Relaxed crystal structures

Cu2Au4O3 (P-4m2), relaxed in r2SCAN:
{"group": "P-4m2", "cell": {"a": 2.894, "c": 14.708}, "sites": [["O", "1a", 0, 0, 0], ["Cu", "2g", 0, 0.5, 0.087], ["O", "2e", 0, 0, 0.1675], ["Au", "2g", 0, 0.5, 0.7097], ["Au", "2g", 0, 0.5, 0.4289]]}

Cu2Au4O3 (P-3m1), relaxed in r2SCAN:
{"group": "P-3m1", "cell": {"a": 2.957, "c": 127.567}, "sites": [["Au", "1a", 0, 0, 0], ["O", "2c", 0, 0, 0.0158], ["Cu", "2d", "1/3", "2/3", 0.0239], ["O", "2d", "2/3", "1/3", 0.032], ["Cu", "2d", "2/3", "1/3", 0.0461], ["O", "2d", "2/3", "1/3", 0.0602], ["Cu", "2c", 0, 0, 0.0682], ["O", "2d", "1/3", "2/3", 0.0763], ["Au", "2d", "1/3", "2/3", 0.0921], ["O", "2d", "1/3", "2/3", 0.108], ["Cu", "2d", "2/3", "1/3", 0.116], ["O", "2c", 0, 0, 0.1241], ["Au", "2c", 0, 0, 0.1399], ["O", "2c", 0, 0, 0.1558], ["Cu", "2d", "1/3", "2/3", 0.1638], ["O", "2d", "2/3", "1/3", 0.1719], ["Au", "2d", "2/3", "1/3", 0.1878], ["O", "2d", "2/3", "1/3", 0.2036], ["Cu", "2c", 0, 0, 0.2117], ["O", "2d", "1/3", "2/3", 0.2197], ["Cu", "2d", "1/3", "2/3", 0.2338], ["O", "2d", "1/3", "2/3", 0.2479], ["Cu", "2d", "2/3", "1/3", 0.256], ["O", "2c", 0, 0, 0.2639], ["Au", "2c", 0, 0, 0.2806], ["Au", "2d", "1/3", "2/3", 0.2986], ["Au", "2d", "2/3", "1/3", 0.317], ["Au", "2c", 0, 0, 0.3353], ["Au", "2d", "1/3", "2/3", 0.3536], ["Au", "2d", "2/3", "1/3", 0.3719], ["Au", "2c", 0, 0, 0.3902], ["Au", "2d", "1/3", "2/3", 0.4085], ["Au", "2d", "2/3", "1/3", 0.4268], ["Au", "2c", 0, 0, 0.4451], ["Au", "2d", "1/3", "2/3", 0.4634], ["Au", "2d", "2/3", "1/3", 0.4817], ["Au", "1b", 0, 0, 0.5]]}

Cu2AuO3 (C2), relaxed in r2SCAN:
{"group": "C2", "cell": {"a": 4.991, "b": 3.128, "c": 8.603, "beta": 99.36}, "sites": [["O", "2a", 0, 0.1, 0], ["Cu", "4c", 0.7309, 0.0067, 0.1476], ["O", "4c", 0.4282, 0.9758, 0.2624], ["Au", "2b", 0, 0.4659, 0.5]]}

Cu2Au4O3 (C2), relaxed in r2SCAN:
{"group": "C2", "cell": {"a": 4.988, "b": 3.051, "c": 46.956, "beta": 90.9}, "sites": [["O", "2a", 0, 0.14, 0], ["Cu", "4c", 0.2817, -0.0476, 0.0274], ["O", "4c", 0.5657, 0.7709, 0.0548], ["Cu", "4c", 0.8852, 0.8637, 0.0818], ["O", "4c", 0.2228, -0.1079, 0.1029], ["Au", "4c", 0.2235, -0.0905, 0.146], ["O", "4c", 0.2262, -0.0866, 0.1889], ["Cu", "4c", 0.5665, -0.0866, 0.2109], ["O", "4c", 0.9065, -0.0868, 0.2322], ["Au", "4c", 0.9148, -0.0866, 0.2778], ["Au", "4c", 0.266, -0.0867, 0.3265], ["Au", "4c", 0.6191, -0.0867, 0.3761], ["Au", "4c", 0.9715, -0.0867, 0.4256], ["Au", "4c", 0.3245, -0.0867, 0.4752]]}

Cu2Au4O3 (P42/nnm), relaxed in r2SCAN:
{"group": "P4_2/nnm", "origin": 2, "cell": {"a": 4.582, "c": 13.602}, "sites": [["Cu", "4f", 0, 0, 0], ["O", "4g", 0.75, 0.25, 0.066], ["Au", "8m", 0.0004, -0.0004, 0.6575], ["O", "2a", 0.25, 0.75, 0.25]]}

Cu2Au4O3 (C2), relaxed in r2SCAN:
{"group": "C2", "cell": {"a": 4.983, "b": 3.05, "c": 78.358, "beta": 90.02}, "sites": [["O", "2a", 0, 0.812, 0], ["Cu", "4c", 0.278, 0.0012, 0.0165], ["O", "4c", 0.5554, 0.1923, 0.033], ["Cu", "4c", 0.8336, 0.0062, 0.0493], ["O", "4c", 0.1133, 0.824, 0.0658], ["Cu", "4c", 0.4286, 0.9175, 0.0819], ["O", "4c", 0.7631, 0.9465, 0.0947], ["Au", "4c", 0.7568, 0.9654, 0.1204], ["O", "4c", 0.7515, 0.9699, 0.1462], ["Cu", "4c", 0.0879, 0.9699, 0.1593], ["O", "4c", 0.4244, 0.9698, 0.1724], ["Au", "4c", 0.42, 0.9696, 0.1982], ["O", "4c", 0.4165, 0.9696, 0.2239], ["Cu", "4c", 0.7536, 0.9696, 0.2371], ["O", "4c", 0.0907, 0.9696, 0.2499], ["Au", "4c", 0.0847, 0.9697, 0.2772], ["Au", "4c", 0.7426, 0.9699, 0.3065], ["Au", "4c", 0.398, 0.9702, 0.3363], ["Au", "4c", 0.0536, 0.9705, 0.366], ["Au", "4c", 0.7085, 0.9706, 0.3958], ["Au", "4c", 0.3633, 0.9708, 0.4256], ["Au", "4c", 0.0189, 0.9709, 0.4553], ["Au", "4c", 0.6728, 0.971, 0.4851]]}

Cu2Au4O3 (C2), relaxed in r2SCAN:
{"group": "C2", "cell": {"a": 4.976, "b": 3.057, "c": 109.647, "beta": 90.25}, "sites": [["O", "2a", 0, 0.189, 0], ["Cu", "4c", 0.2789, -0.0005, 0.0118], ["O", "4c", 0.5578, 0.8103, 0.0235], ["Cu", "4c", 0.8367, 0.0002, 0.0353], ["O", "4c", 0.115, 0.1917, 0.0471], ["Cu", "4c", 0.3942, 0.0053, 0.0588], ["O", "4c", 0.675, 0.8228, 0.0705], ["Cu", "4c", 0.9893, 0.9221, 0.0821], ["O", "4c", 0.3249, 0.9533, 0.0912], ["Au", "4c", 0.3232, 0.9665, 0.1096], ["O", "4c", 0.3204, 0.9687, 0.1281], ["Cu", "4c", 0.6583, 0.9682, 0.1374], ["O", "4c", 0.9962, 0.9674, 0.1468], ["Au", "4c", 0.9932, 0.9668, 0.1652], ["O", "4c", 0.9899, 0.9666, 0.1836], ["Cu", "4c", 0.3277, 0.9667, 0.193], ["O", "4c", 0.6655, 0.9668, 0.2023], ["Au", "4c", 0.6627, 0.9669, 0.2208], ["O", "4c", 0.6607, 0.967, 0.2392], ["Cu", "4c", -0.0012, 0.967, 0.2486], ["O", "4c", 0.3368, 0.9671, 0.2577], ["Au", "4c", 0.3387, 0.9672, 0.2772], ["Au", "4c", 0.6864, 0.9673, 0.2981], ["Au", "4c", 0.035, 0.9676, 0.3194], ["Au", "4c", 0.3832, 0.9678, 0.3406], ["Au", "4c", 0.7321, 0.968, 0.3619], ["Au", "4c", 0.0806, 0.9682, 0.3831], ["Au", "4c", 0.4294, 0.9684, 0.4044], ["Au", "4c", 0.7786, 0.9685, 0.4256], ["Au", "4c", 0.1276, 0.9686, 0.4469], ["Au", "4c", 0.477, 0.9687, 0.4681], ["Au", "4c", 0.8255, 0.9687, 0.4894]]}

Cu2Au4O3 (Pm), relaxed in r2SCAN:
{"group": "Pm", "cell": {"a": 5.115, "b": 2.886, "c": 16.403, "beta": 94.52}, "sites": [["Au", "1b", 0, 0.5, 0], ["Au", "1a", 0.5017, 0, 0.0023], ["O", "1b", 0.0374, 0.5, 0.1304], ["O", "1a", 0.5294, 0, 0.1345], ["Cu", "1b", 0.3816, 0.5, 0.1983], ["Cu", "1a", 0.8793, 0, 0.1906], ["O", "1b", 0.7492, 0.5, 0.2597], ["O", "1a", 0.2139, 0, 0.2617], ["Cu", "1b", 0.0355, 0.5, 0.3424], ["O", "1b", 0.8063, 0.5, 0.4291], ["O", "1b", 0.33, 0.5, 0.4137], ["Cu", "1a", 0.5634, 0, 0.4167], ["Au", "1b", 0.9167, 0.5, 0.5668], ["Au", "1a", 0.4092, 0, 0.5723], ["Au", "1b", 0.2664, 0.5, 0.7139], ["Au", "1a", 0.7716, 0, 0.7125], ["Au", "1b", 0.6344, 0.5, 0.8584], ["Au", "1a", 0.1362, 0, 0.8589]]}

Cu2Au4O3 (Pm), relaxed in r2SCAN:
{"group": "Pm", "cell": {"a": 5.137, "b": 2.922, "c": 64.393, "beta": 91}, "sites": [["Au", "1b", 0, 0.5, 0], ["Au", "1a", 0.5001, 0, 0], ["O", "1b", 0.0069, 0.5, 0.0333], ["O", "1a", 0.507, 0, 0.0333], ["Cu", "1b", 0.3429, 0.5, 0.049], ["Cu", "1a", 0.8429, 0, 0.049], ["O", "1b", 0.6789, 0.5, 0.0652], ["O", "1a", 0.1789, 0, 0.0652], ["Au", "1b", 0.6865, 0.5, 0.0965], ["Au", "1a", 0.1866, 0, 0.0965], ["O", "1b", 0.6945, 0.5, 0.128], ["O", "1a", 0.1946, 0, 0.128], ["Cu", "1b", 0.0305, 0.5, 0.144], ["Cu", "1a", 0.5305, 0, 0.144], ["O", "1b", 0.3665, 0.5, 0.1601], ["O", "1a", 0.8666, 0, 0.16], ["Au", "1b", 0.3748, 0.5, 0.1915], ["Au", "1a", 0.8745, 0, 0.1915], ["O", "1b", 0.3834, 0.5, 0.223], ["O", "1a", 0.8821, 0, 0.2229], ["Cu", "1b", 0.7183, 0.5, 0.239], ["Cu", "1a", 0.2192, 0, 0.239], ["O", "1b", 0.0546, 0.5, 0.2548], ["O", "1a", 0.5549, 0, 0.2552], ["Au", "1b", 0.0636, 0.5, 0.2862], ["Au", "1a", 0.562, 0, 0.2868], ["O", "1b", 0.0744, 0.5, 0.3175], ["O", "1a", 0.5672, 0, 0.3184], ["Cu", "1b", 0.4077, 0.5, 0.3351], ["Cu", "1a", 0.9067, 0, 0.3329], ["O", "1b", 0.7637, 0.5, 0.35], ["O", "1a", 0.2273, 0, 0.3511], ["Cu", "1b", 0.0269, 0.5, 0.3709], ["O", "1b", 0.7832, 0.5, 0.3937], ["O", "1b", 0.2847, 0.5, 0.3923], ["Cu", "1a", 0.5342, 0, 0.3927], ["Cu", "1b", 0.0472, 0.5, 0.4155], ["O", "1b", 0.8108, 0.5, 0.4384], ["O", "1b", 0.3122, 0.5, 0.4369], ["Cu", "1a", 0.5615, 0, 0.4376], ["Cu", "1b", 0.0767, 0.5, 0.4599], ["O", "1b", 0.8465, 0.5, 0.4835], ["O", "1b", 0.3417, 0.5, 0.4814], ["Cu", "1a", 0.5942, 0, 0.482], ["Cu", "1b", 0.1169, 0.5, 0.5052], ["O", "1b", 0.8778, 0.5, 0.5272], ["O", "1b", 0.4011, 0.5, 0.5234], ["Cu", "1a", 0.6349, 0, 0.5252], ["Au", "1b", 0.9633, 0.5, 0.5625], ["Au", "1a", 0.4534, 0, 0.5643], ["Au", "1b", 0.2832, 0.5, 0.5998], ["Au", "1a", 0.7918, 0, 0.5993], ["Au", "1b", 0.6232, 0.5, 0.6356], ["Au", "1a", 0.1231, 0, 0.6362], ["Au", "1b", 0.9593, 0.5, 0.6724], ["Au", "1a", 0.4612, 0, 0.6724], ["Au", "1b", 0.2975, 0.5, 0.7088], ["Au", "1a", 0.7978, 0, 0.7089], ["Au", "1b", 0.6352, 0.5, 0.7453], ["Au", "1a", 0.1356, 0, 0.7453], ["Au", "1b", 0.9731, 0.5, 0.7818], ["Au", "1a", 0.4733, 0, 0.7818], ["Au", "1b", 0.3113, 0.5, 0.8183], ["Au", "1a", 0.8116, 0, 0.8183], ["Au", "1b", 0.649, 0.5, 0.8547], ["Au", "1a", 0.1492, 0, 0.8547], ["Au", "1b", 0.9861, 0.5, 0.8912], ["Au", "1a", 0.4863, 0, 0.8912], ["Au", "1b", 0.3231, 0.5, 0.9276], ["Au", "1a", 0.8233, 0, 0.9277], ["Au", "1b", 0.6611, 0.5, 0.9642], ["Au", "1a", 0.1614, 0, 0.9642]]}

Cu2Au4O3 (Amm2), relaxed in r2SCAN:
{"group": "Amm2", "cell": {"a": 62.054, "b": 2.882, "c": 5.327}, "sites": [["Cu", "4c", 0.049, 0, 0], ["Cu", "4c", 0.1468, 0, 0.059], ["Cu", "4c", 0.187, 0, 0.7762], ["Cu", "4c", 0.2273, 0, 0.4879], ["Au", "2a", 0, 0, 0.3342], ["Au", "2b", 0.5, 0, 0.7714], ["Au", "4c", 0.0979, 0, 0.6707], ["Au", "4c", 0.2772, 0, 0.8459], ["Au", "4c", 0.3139, 0, 0.1672], ["Au", "4c", 0.3511, 0, 0.4873], ["Au", "4c", 0.3882, 0, 0.8091], ["Au", "4c", 0.4254, 0, 0.1306], ["Au", "4c", 0.4626, 0, 0.4518], ["O", "4c", 0.0325, 0, 0.331], ["O", "4c", 0.0654, 0, 0.6692], ["O", "4c", 0.1303, 0, 0.6899], ["O", "4c", 0.1679, 0, 0.4868], ["O", "4c", 0.2057, 0, 0.0671], ["O", "4c", 0.2427, 0, 0.8398]]}
